Relaxed structures from a DFT study of an O vacancy near the interface of amorphous Al2O3 on amorphous In3GaZn2O8

They can include metastable forms and reference structures, such as a clean host or a free molecule. Learned potentials proposed many of the starting structures, and made any amorphous part.

A periodic cell (Al52Ga10In30O157Zn20, charge +2), relaxed in r2SCAN:
269
Lattice="11 0 0 0 11 0 0 0 26.1985" pbc="T T T"
O 7.534 9.462 0.238
O 0.337 10.056 0.207
In 8.197 3.516 0.452
In 2.561 3.748 0.645
O 5.521 7.15 0.567
Zn 6.936 0.23 0.804
Zn 3.586 0.345 0.772
O 9.223 5.175 1.007
Ga 5.726 5.277 1.036
O 5.982 3.186 1.146
In 3.461 7.456 1.087
O 1.317 7.72 1.142
In 9.386 9.092 1.093
O 3.857 5.217 1.412
In 0.097 6.013 1.453
Zn 0.048 2.434 1.644
O 9.18 2.232 1.721
O 3.276 9.674 1.728
O 3.306 2.042 1.903
Zn 1.339 9.698 1.957
O 1.038 3.993 2.281
O 5.872 0.117 2.433
O 9.467 7.478 2.423
O 0.873 0.79 2.558
O 8.87 10.51 2.58
O 6.525 5.647 2.745
Zn 8.461 5.73 2.721
In 5.341 2.121 2.809
O 3.952 7.268 3.149
Zn 4.146 5.201 3.41
Ga 10.343 0.091 3.514
Ga 2.357 1.531 3.457
Zn 8.895 2.736 3.55
O 0.591 6.52 3.644
O 0.261 9.437 3.638
In 4.307 9.465 3.554
O 7.178 1.981 3.946
O 9.458 4.519 4.029
Ga 10.208 7.742 4.141
O 4.725 3.54 4.221
O 6.172 8.933 4.208
In 7.287 10.704 4.152
O 3.604 0.4 4.267
In 0.666 4.445 4.345
Zn 2.345 7.131 4.299
O 10.054 1.499 4.617
In 6.428 6.902 4.586
O 2.676 5.299 4.831
O 1.793 2.578 4.863
O 8.553 7.141 5.035
O 3.005 8.722 5.222
Zn 1.221 9.466 5.364
In 6.371 2.892 5.644
O 8.863 10.158 5.583
O 6.861 5.008 5.7
O 10.866 8.112 5.922
Zn 4.363 0.511 6.047
O 6.41 0.509 6.017
In 3.217 3.857 6.128
In 8.974 5.039 6.068
O 5.23 6.995 6.332
O 0.118 4.829 6.361
In 9.142 1.044 6.477
Zn 1.239 1.538 6.465
O 4.585 2.38 6.634
O 8.197 2.986 6.781
O 1.349 10.63 6.841
In 8.88 8.437 6.874
Zn 0.424 6.584 7.074
In 3.926 8.313 7.15
Zn 5.884 5.498 7.341
O 10.698 1.766 7.549
O 2.165 2.838 7.667
O 9.391 6.474 7.669
O 4.331 10.358 7.652
O 1.827 7.793 7.876
O 4.21 4.731 8.109
O 7.219 8.803 8.105
In 6.446 10.806 8.057
Ga 0.969 9.504 8.207
O 8.368 0.605 8.421
In 4.02 2.586 8.705
O 10.213 9.23 8.818
In 7.807 2.804 8.884
In 0.4 3.044 8.939
O 6.878 4.842 8.948
O 5.961 1.761 8.974
Zn 8.666 5.652 9.25
O 4.388 8.116 9.309
O 9.538 3.912 9.681
Zn 2.369 7.565 9.802
O 1.826 9.722 9.847
In 3.954 10.197 9.905
In 6.594 8.257 10.039
O 3.208 1.17 10.054
In 4.902 5.21 10.07
In 9.287 0.111 10.197
O 1.795 3.678 10.318
Ga 10.198 8.095 10.334
O 6.063 10.309 10.273
O 8.551 7.23 10.448
O 10.817 1.475 10.472
O 0.589 6.951 10.563
Zn 1.425 0.455 10.685
O 4.635 3.28 10.768
O 8.02 1.758 10.909
Zn 6.03 1.742 10.999
O 3.248 6.318 11.051
O 6.058 6.502 11.211
Ga 2.976 2.671 11.506
In 1.45 5.284 11.613
O 9.92 9.528 11.569
In 9.489 3.001 11.752
Zn 7.921 6.317 12.115
O 3.736 9.581 12.051
In 4.498 7.514 12.295
O 2.07 1.24 12.363
O 10.843 4.368 12.604
O 8.042 4.455 12.579
O 6.269 8.656 12.603
O 5.357 1.372 12.794
O 2.737 4.029 12.756
Zn 5.495 10.447 12.807
O 10.013 1.509 13.345
Ga 9.956 8.872 13.32
O 8.702 7.498 13.516
Ga 0.836 1.364 13.67
O 0.645 8.195 13.747
In 2.465 9.424 13.683
O 3.473 7.566 14.056
Ga 5.822 2.3 14.286
Al 0.108 4.228 14.322
Al 7.946 4.225 14.292
Zn 3.39 4.352 14.422
O 5.379 4.092 14.533
In 7.112 8.475 14.508
O 7.642 2.515 14.6
O 1.23 10.831 14.604
O 6.245 10.361 14.706
O 0.953 2.783 14.815
O 1.26 5.443 14.791
O 9.363 9.863 14.821
Al 0.806 7.099 15.132
In 9.105 1.06 15.208
O 9.541 4.537 15.163
O 7.323 5.646 15.231
Al 5.597 5.458 15.796
O 3.118 9.415 15.766
O 3.845 5.762 15.853
O 10.224 7.247 15.922
Al 3.643 7.622 15.939
O 5.233 1.664 15.993
Al 8.879 6.099 16.046
O 5.667 7.449 16.027
Al 6.063 0.104 16.259
Al 9.741 8.942 16.333
Al 1.8 10.477 16.303
O 2.897 3.528 16.36
O 1.908 7.133 16.475
Al 1.174 2.596 16.62
Al 2.159 5.256 16.594
O 8.073 8.239 16.612
O 10.319 2.027 16.708
O 7.788 0.286 16.758
O 2.041 1.093 16.906
Al 4.45 2.948 17.026
O 0.24 9.714 16.968
O 0.487 4.283 17.1
Al 9.713 3.61 17.348
O 5.679 4.352 17.294
Al 6.473 8.37 17.387
O 5.441 9.86 17.37
O 8.649 5.209 17.57
O 7.984 2.808 17.691
O 3.927 7.724 17.919
Al 7.211 4.275 18.183
Al 7.893 1.181 18.281
O 2.537 10.219 18.268
O 2.397 5.3 18.388
Al 4.037 9.386 18.355
O 4.143 2.085 18.511
Al 2.485 1.115 18.739
Al 0.78 9.592 18.704
O 1.343 2.558 18.771
Al 2.634 6.948 18.866
Al 0.966 4.396 19.048
O 6.405 0.633 19.09
O 6.79 8.497 19.127
O 10.081 3.484 19.167
O 1.267 7.984 19.205
O 10.07 9.056 19.281
O 9.253 0.875 19.353
O 10.842 5.769 19.386
Al 10.801 1.861 19.534
O 0.692 0.188 19.577
O 7.464 4.531 19.897
Al 10.602 7.426 19.949
Al 4.993 1.541 20.004
Al 9.288 5.021 20.005
O 4.552 9.323 20.134
Al 6.329 10.099 20.118
O 8.827 6.82 20.292
Al 9.457 10.364 20.256
O 3.301 0.827 20.41
O 3.323 6.77 20.509
Al 7.227 7.371 20.451
O 5.829 6.306 20.704
O 1.7 4.352 20.883
O 5.849 2.764 21.007
O 7.899 10.136 20.972
Al 4.72 7.678 21.217
O 5.54 0.278 21.344
O 0.376 1.912 21.264
Al 6.1 4.582 21.256
Al 0.889 0.197 21.485
O 1.993 9.797 21.531
Al 3.728 10.404 21.511
O 9.818 4.601 21.645
Al 2.87 5.48 21.61
O 0.107 7.406 21.643
O 6.422 8.394 21.805
O 10.325 10.429 21.76
Al 1.291 3.114 22.084
O 4.297 4.551 22.143
Al 6.476 1.618 22.343
Al 1.628 8.16 22.383
Al 0.081 5.747 22.543
O 3.688 8.372 22.52
Al 7.52 9.555 22.618
O 8.128 2.278 22.721
O 7.13 4.875 22.78
O 1.89 6.343 22.808
O 2.704 2.426 22.97
Al 8.767 4.116 22.98
O 3.925 10.931 23.287
O 0.975 0.421 23.415
O 0.626 4.079 23.359
O 6.896 0.008 23.475
Al 4.096 3.399 23.487
O 8.928 8.906 23.466
Al 10.397 10.015 23.46
O 5.53 2.364 23.682
O 9.757 5.884 23.759
Al 2.6 0.887 23.869
O 0.692 8.811 23.855
O 4.93 6.41 23.988
Al 6.48 5.752 24.208
Al 4.092 7.886 24.176
Al 8.619 1.622 24.313
Al 9.188 7.377 24.422
Al 5.34 10.788 24.359
O 9.807 0.34 24.595
O 9.321 3.376 24.605
O 7.487 7.103 24.814
O 5.353 9.067 24.756
Al 0.049 3.868 24.993
O 3.964 3.381 25.277
O 2.772 8.045 25.312
Al 0.507 0.605 25.399
O 2.32 0.632 25.549
O 6.538 4.592 25.547
O 7.436 1.781 25.635
Al 5.649 2.581 25.578
Al 0.974 8.398 25.619
O 5.162 0.749 25.836
O 10.21 7.774 25.794
Al 6.508 8.21 25.808
O 0.422 2.337 25.871
O 1.001 4.969 25.982

A periodic cell (Al52Ga10In30O157Zn20, charge +2), relaxed in r2SCAN:
269
Lattice="11 0 0 0 11 0 0 0 26.1985" pbc="T T T"
O 0.307 10.031 0.232
O 7.526 9.46 0.251
In 8.195 3.496 0.466
O 5.517 7.144 0.611
In 2.541 3.734 0.689
Zn 6.931 0.224 0.819
Zn 3.584 0.321 0.773
O 9.21 5.158 1.031
Ga 5.718 5.264 1.073
In 3.448 7.439 1.113
In 9.376 9.079 1.102
O 5.964 3.155 1.175
O 1.299 7.701 1.168
O 3.846 5.205 1.434
In 0.081 5.994 1.461
O 9.173 2.209 1.731
Zn 0.039 2.404 1.658
O 3.264 9.658 1.743
O 3.289 2.017 1.909
Zn 1.328 9.685 1.97
O 1.018 3.972 2.298
O 5.857 0.097 2.438
O 9.451 7.466 2.432
O 0.861 0.763 2.571
O 8.855 10.5 2.586
Zn 8.452 5.719 2.739
In 5.315 2.095 2.832
O 6.517 5.627 2.774
O 3.951 7.254 3.168
Zn 4.14 5.198 3.429
Ga 10.324 0.072 3.531
Ga 2.342 1.508 3.46
Zn 8.885 2.73 3.553
O 0.244 9.418 3.641
In 4.308 9.458 3.558
O 0.578 6.501 3.655
O 7.167 1.972 3.944
O 9.451 4.508 4.045
Ga 10.2 7.728 4.144
O 4.714 3.534 4.234
O 6.168 8.925 4.222
In 7.281 10.695 4.153
O 3.618 0.404 4.265
Zn 2.333 7.122 4.303
In 0.654 4.431 4.363
O 10.054 1.499 4.615
In 6.422 6.896 4.595
O 2.66 5.292 4.84
O 1.789 2.566 4.859
O 8.547 7.132 5.041
O 3.001 8.719 5.213
Zn 1.213 9.45 5.357
In 6.377 2.888 5.644
O 8.878 10.153 5.566
O 6.856 5.002 5.709
O 10.865 8.097 5.924
Zn 4.364 0.51 6.048
O 6.415 0.503 6.014
In 3.228 3.839 6.109
In 8.968 5.038 6.079
O 5.216 6.985 6.33
O 0.112 4.807 6.388
In 9.143 1.039 6.47
Zn 1.246 1.517 6.453
O 4.598 2.374 6.639
O 8.207 2.982 6.775
O 1.378 10.616 6.825
In 8.883 8.437 6.869
Zn 0.424 6.573 7.081
In 3.923 8.316 7.139
Zn 5.874 5.494 7.342
O 10.712 1.714 7.554
O 2.17 2.825 7.64
O 4.332 10.358 7.645
O 9.392 6.478 7.669
O 1.832 7.792 7.862
O 4.207 4.73 8.113
O 7.215 8.802 8.085
In 6.443 10.807 8.051
Ga 0.975 9.502 8.193
O 8.362 0.602 8.405
In 4.014 2.597 8.703
O 10.215 9.24 8.799
In 7.801 2.802 8.87
In 0.404 3.054 8.893
O 6.879 4.842 8.944
O 5.956 1.763 8.966
Zn 8.666 5.652 9.247
O 4.391 8.124 9.295
O 9.544 3.909 9.635
Zn 2.388 7.579 9.786
O 1.83 9.726 9.832
In 3.959 10.203 9.896
O 3.212 1.171 10.043
In 6.596 8.259 10.018
In 4.916 5.209 10.069
In 9.296 0.111 10.17
O 1.824 3.667 10.264
Ga 10.205 8.1 10.313
O 6.07 10.307 10.261
O 8.558 7.241 10.43
O 10.818 1.486 10.452
O 0.599 6.958 10.518
Zn 1.422 0.462 10.655
O 4.64 3.283 10.769
O 8.024 1.751 10.885
Zn 6.035 1.752 10.987
O 3.266 6.327 11.036
O 6.064 6.518 11.199
Ga 2.977 2.663 11.491
In 1.47 5.285 11.535
O 9.929 9.535 11.546
In 9.503 2.995 11.698
O 3.748 9.591 12.034
Zn 7.926 6.339 12.1
O 2.065 1.231 12.342
In 4.509 7.529 12.287
O 8.025 4.45 12.475
O 10.867 4.368 12.502
O 6.282 8.664 12.604
O 2.706 4.024 12.729
O 5.348 1.377 12.771
Zn 5.51 10.455 12.789
O 10.004 1.523 13.324
Ga 9.965 8.89 13.299
O 8.72 7.506 13.505
Ga 0.823 1.36 13.642
O 0.655 8.214 13.715
In 2.471 9.449 13.662
O 3.461 7.582 14.033
Al 0.146 4.237 14.212
Al 7.947 4.229 14.186
Ga 5.811 2.31 14.258
Zn 3.379 4.383 14.38
O 5.362 4.108 14.464
In 7.14 8.514 14.504
O 7.631 2.542 14.578
O 1.235 10.848 14.594
O 6.273 10.404 14.682
O 0.955 2.795 14.768
O 1.26 5.454 14.759
O 9.381 9.889 14.796
O 9.567 4.58 14.957
O 7.332 5.648 15.141
Al 0.808 7.114 15.096
In 9.087 1.081 15.187
Al 5.6 5.483 15.71
O 3.131 9.438 15.742
O 3.844 5.778 15.814
Al 8.946 6.037 15.878
O 10.216 7.269 15.883
Al 3.637 7.64 15.915
O 5.228 1.674 15.963
O 5.674 7.445 15.97
Al 6.074 0.116 16.247
O 2.894 3.546 16.33
Al 9.744 8.965 16.317
Al 1.814 10.501 16.291
O 1.903 7.146 16.442
Al 1.171 2.623 16.562
Al 2.167 5.279 16.57
O 8.056 8.36 16.593
O 10.307 2.058 16.677
O 7.782 0.348 16.755
O 2.031 1.129 16.891
Al 4.456 2.97 16.98
O 0.256 9.727 16.952
O 0.496 4.287 17.102
O 5.694 4.374 17.202
Al 9.737 3.589 17.405
O 8.704 5.154 17.399
Al 6.453 8.342 17.354
O 5.47 9.856 17.354
O 7.971 2.802 17.832
O 3.924 7.751 17.885
Al 7.228 4.324 18.058
O 2.558 10.259 18.233
Al 7.87 1.145 18.333
Al 4.056 9.414 18.337
O 2.441 5.317 18.364
O 4.186 2.121 18.479
Al 2.504 1.152 18.719
Al 0.807 9.614 18.688
O 1.346 2.571 18.793
Al 2.681 6.96 18.877
Al 1.04 4.397 19.046
O 6.404 0.551 19.145
O 6.673 8.171 19.087
O 10.079 3.495 19.203
O 1.325 8.015 19.214
O 10.113 9.063 19.257
O 9.274 0.858 19.36
O 10.931 5.78 19.384
O 0.721 0.198 19.583
Al 10.813 1.856 19.556
O 7.44 4.952 19.693
Al 5.045 1.575 19.975
Al 9.395 5.063 20.003
Al 7.242 6.802 20.049
Al 10.664 7.453 19.951
O 4.5 9.383 20.121
O 8.931 6.856 20.285
Al 6.28 10.006 20.314
Al 9.457 10.331 20.251
O 3.322 0.909 20.38
O 3.389 6.75 20.508
O 1.73 4.334 20.888
O 5.918 2.859 20.969
O 5.844 6.335 21.018
O 7.916 10.105 20.974
O 0.366 1.907 21.286
Al 4.731 7.752 21.289
O 5.524 0.39 21.377
Al 0.873 0.191 21.494
Al 5.925 4.602 21.497
Al 3.729 10.518 21.477
Al 2.849 5.505 21.632
O 0.148 7.421 21.65
O 2.03 9.845 21.559
O 9.79 4.606 21.652
O 10.329 10.397 21.757
O 6.146 8.748 21.863
Al 1.293 3.106 22.097
O 4.225 4.524 22.233
Al 6.478 1.662 22.355
Al 1.657 8.165 22.425
Al 0.069 5.757 22.568
O 3.575 8.261 22.583
Al 7.507 9.556 22.628
O 8.133 2.286 22.73
O 1.852 6.3 22.841
O 7.112 4.83 22.868
O 2.671 2.383 23.015
Al 8.775 4.112 23.02
O 3.927 10.908 23.284
O 0.937 0.395 23.438
O 0.589 4.056 23.362
O 6.931 0.045 23.507
O 8.912 8.89 23.474
Al 10.387 9.997 23.464
Al 4.032 3.363 23.569
O 5.518 2.399 23.689
O 9.723 5.875 23.761
Al 2.575 0.819 23.884
O 0.684 8.799 23.878
O 4.924 6.377 24.066
Al 4.075 7.853 24.221
Al 8.573 1.571 24.315
Al 6.481 5.744 24.283
Al 9.172 7.371 24.436
Al 5.35 10.763 24.35
O 9.782 0.311 24.61
O 9.313 3.349 24.635
O 5.329 9.053 24.789
O 7.478 7.103 24.852
Al 0.046 3.821 25.008
O 3.944 3.346 25.337
Al 0.483 0.572 25.412
O 2.753 8.017 25.35
O 2.3 0.559 25.559
Al 5.637 2.557 25.613
O 6.538 4.585 25.61
Al 0.958 8.377 25.642
O 7.416 1.772 25.654
O 5.148 0.73 25.825
O 10.2 7.747 25.806
Al 6.49 8.208 25.841
O 0.427 2.3 25.889
O 0.986 4.936 25.993

A periodic cell (Al52Ga10In30O157Zn20, charge +2), relaxed in r2SCAN:
269
Lattice="11 0 0 0 11 0 0 0 26.1985" pbc="T T T"
O 7.545 9.483 0.231
O 0.36 10.071 0.205
In 8.202 3.531 0.465
O 5.508 7.172 0.606
In 2.572 3.731 0.654
Zn 3.63 0.321 0.785
Zn 6.974 0.253 0.815
O 9.234 5.189 1.014
O 5.992 3.177 1.143
Ga 5.723 5.286 1.051
In 3.437 7.445 1.127
In 9.383 9.089 1.11
O 1.284 7.719 1.163
O 3.854 5.209 1.424
In 0.11 5.986 1.47
Zn 0.051 2.409 1.635
O 9.182 2.231 1.716
O 3.27 9.657 1.746
O 3.297 2.02 1.91
Zn 1.335 9.717 1.974
O 1.034 3.979 2.273
O 5.861 0.116 2.41
O 9.451 7.481 2.434
O 0.863 0.784 2.567
O 8.854 10.517 2.577
Zn 8.46 5.731 2.731
In 5.344 2.114 2.799
O 6.527 5.636 2.751
O 3.916 7.24 3.182
Zn 4.122 5.175 3.432
Ga 10.328 0.083 3.521
Ga 2.349 1.525 3.476
Zn 8.876 2.715 3.552
O 0.567 6.494 3.649
O 0.244 9.43 3.647
In 4.267 9.429 3.594
O 7.168 1.954 3.958
O 9.437 4.497 4.027
O 4.717 3.514 4.202
Ga 10.19 7.725 4.154
O 6.152 8.903 4.187
In 7.254 10.684 4.157
O 3.551 0.354 4.284
In 0.643 4.413 4.345
Zn 2.308 7.104 4.336
O 10.045 1.488 4.622
In 6.412 6.877 4.604
O 2.654 5.269 4.843
O 1.771 2.561 4.887
O 8.536 7.115 5.042
O 2.959 8.695 5.254
Zn 1.188 9.469 5.383
In 6.317 2.873 5.64
O 8.824 10.14 5.593
O 6.832 4.99 5.717
O 10.845 8.088 5.93
O 6.329 0.468 5.996
Zn 4.302 0.494 6.064
In 8.948 4.997 6.076
In 3.142 3.878 6.21
O 0.099 4.812 6.345
O 5.184 6.956 6.329
In 9.136 1.03 6.477
Zn 1.195 1.543 6.508
O 4.521 2.376 6.623
O 8.142 2.952 6.769
In 8.86 8.404 6.892
O 1.257 10.621 6.874
Zn 0.383 6.55 7.088
In 3.883 8.255 7.177
Zn 5.848 5.477 7.364
O 10.642 1.846 7.551
O 2.125 2.813 7.73
O 9.358 6.422 7.683
O 4.277 10.307 7.654
O 1.796 7.73 7.9
In 6.412 10.746 8.022
O 4.164 4.722 8.136
O 7.177 8.744 8.104
Ga 0.937 9.44 8.214
O 8.334 0.558 8.39
In 4.005 2.555 8.709
O 10.18 9.134 8.79
O 5.933 1.699 8.924
In 7.758 2.766 8.869
In 0.365 3 9.049
O 6.819 4.817 8.975
Zn 8.627 5.595 9.27
O 4.345 8.047 9.327
O 9.453 3.842 9.711
Zn 2.286 7.467 9.846
O 1.794 9.655 9.854
In 3.923 10.133 9.894
O 3.19 1.114 10.064
In 4.858 5.179 10.126
In 6.536 8.213 10.052
In 9.237 0.055 10.156
O 6.033 10.279 10.236
Ga 10.15 8.007 10.323
O 1.8 3.621 10.398
O 10.783 1.385 10.464
O 8.483 7.171 10.46
O 0.527 6.854 10.615
Zn 1.383 0.388 10.67
O 4.658 3.205 10.729
O 7.954 1.671 10.902
Zn 5.981 1.61 10.962
O 3.202 6.269 11.125
O 5.977 6.504 11.288
Ga 3.007 2.549 11.495
O 9.786 9.489 11.485
In 9.324 2.921 11.811
In 1.464 5.188 11.796
O 3.715 9.596 12.041
Zn 7.837 6.317 12.162
O 2.065 1.094 12.384
In 4.384 7.525 12.381
O 10.818 4.075 12.541
O 8.051 4.493 12.697
O 6.132 8.682 12.677
O 5.356 1.354 12.828
O 2.905 3.859 12.771
Zn 5.452 10.454 12.922
Ga 9.841 8.904 13.242
O 10 1.407 13.357
O 8.567 7.582 13.509
Ga 0.814 1.421 13.649
O 0.603 8.435 13.55
In 2.376 9.654 13.576
O 3.037 7.581 13.998
O 1.221 5.516 14.101
Ga 5.919 2.248 14.309
Al 0.064 4.231 14.255
Al 7.84 4.239 14.406
Zn 3.521 4.308 14.398
O 5.663 4.137 14.515
O 7.734 2.467 14.582
In 7.005 8.495 14.584
Al 1.136 7.132 14.683
O 1.211 10.945 14.693
O 1.005 2.846 14.784
O 9.363 9.837 14.834
O 6.233 10.396 14.874
In 9.161 1.014 15.246
O 9.59 4.463 15.289
O 7.469 5.724 15.386
O 10.472 7.176 15.521
O 5.509 7.426 15.532
Al 5.673 5.606 15.723
O 3.201 9.465 15.698
O 3.871 5.72 15.753
Al 3.651 7.652 15.829
O 5.35 1.732 16.041
Al 9.068 6.212 16.071
Al 10.097 8.822 16.093
O 3.003 3.548 16.342
O 1.915 7.01 16.285
Al 1.933 10.531 16.285
Al 6.114 0.124 16.452
Al 1.284 2.609 16.557
O 10.451 2.03 16.72
Al 2.303 5.266 16.653
O 7.871 0.343 16.841
O 2.241 1.149 16.852
O 8.667 8 16.886
O 0.392 9.695 16.948
Al 4.604 3.072 16.992
O 0.648 4.337 17.016
Al 9.836 3.693 17.176
O 5.757 4.499 17.257
O 8.117 2.987 17.527
O 8.852 5.338 17.663
O 3.861 7.769 17.823
O 5.449 10.297 17.864
Al 7.309 4.422 18.093
Al 8.031 1.407 18.232
O 2.596 10.295 18.303
O 2.472 5.336 18.426
Al 4.109 9.379 18.38
O 4.265 2.301 18.512
Al 2.744 1.254 18.622
Al 8.507 8.157 18.587
O 1.439 2.526 18.731
Al 0.917 9.669 18.654
Al 2.693 6.991 18.878
Al 1.034 4.402 19.046
O 6.609 1.043 19.149
O 10.235 3.546 19.084
O 1.3 8.055 19.192
O 6.972 8.601 19.245
O 9.946 9.032 19.229
O 9.307 1.033 19.355
O 10.93 5.833 19.401
Al 10.898 1.885 19.479
O 0.486 0.05 19.668
O 7.497 4.592 19.837
Al 9.337 5.023 19.848
Al 6.385 10.312 19.796
Al 5.105 1.707 19.98
O 8.756 6.947 19.974
Al 10.789 7.461 19.98
O 4.574 9.284 20.193
O 3.382 0.934 20.311
Al 9.57 10.529 20.254
O 3.301 6.821 20.53
Al 7.159 7.423 20.618
O 5.793 6.353 20.723
O 1.735 4.347 20.859
O 7.931 10.236 20.883
O 5.871 2.869 21.078
O 5.584 0.341 21.219
O 0.454 1.915 21.216
Al 6.113 4.645 21.268
Al 4.682 7.744 21.275
Al 3.808 10.548 21.409
O 2.079 9.864 21.538
Al 0.892 0.198 21.555
O 9.764 4.75 21.561
Al 2.864 5.506 21.612
O 0.088 7.503 21.672
O 10.323 10.432 21.822
O 6.458 8.355 21.97
Al 1.333 3.119 22.077
O 4.297 4.619 22.159
Al 6.51 1.667 22.343
Al 1.691 8.209 22.44
Al 0.057 5.782 22.532
Al 7.537 9.647 22.529
O 3.629 8.278 22.616
O 8.168 2.332 22.718
O 7.148 4.953 22.776
O 1.827 6.335 22.784
O 2.745 2.477 22.98
Al 8.796 4.192 22.966
O 3.991 10.976 23.216
O 0.551 4.07 23.302
O 6.885 0.054 23.421
O 1.028 0.492 23.417
O 8.889 8.92 23.448
Al 4.133 3.461 23.505
Al 10.35 9.987 23.505
O 5.567 2.425 23.686
O 9.718 5.922 23.724
Al 2.67 0.917 23.861
O 0.713 8.859 23.872
O 4.909 6.36 24.095
Al 6.488 5.764 24.245
Al 8.664 1.677 24.315
Al 4.095 7.851 24.256
Al 5.362 10.781 24.345
Al 9.148 7.402 24.429
O 9.833 0.363 24.585
O 9.338 3.42 24.612
O 5.332 9.074 24.787
O 7.474 7.113 24.863
Al 0.077 3.851 24.982
O 3.979 3.385 25.29
Al 0.564 0.601 25.371
O 2.751 8.022 25.351
O 2.38 0.607 25.532
O 7.465 1.792 25.624
Al 5.668 2.582 25.578
O 6.563 4.598 25.569
Al 0.968 8.412 25.646
O 5.183 0.755 25.811
O 10.197 7.815 25.767
Al 6.496 8.231 25.845
O 0.463 2.327 25.856
O 1.017 4.961 25.963
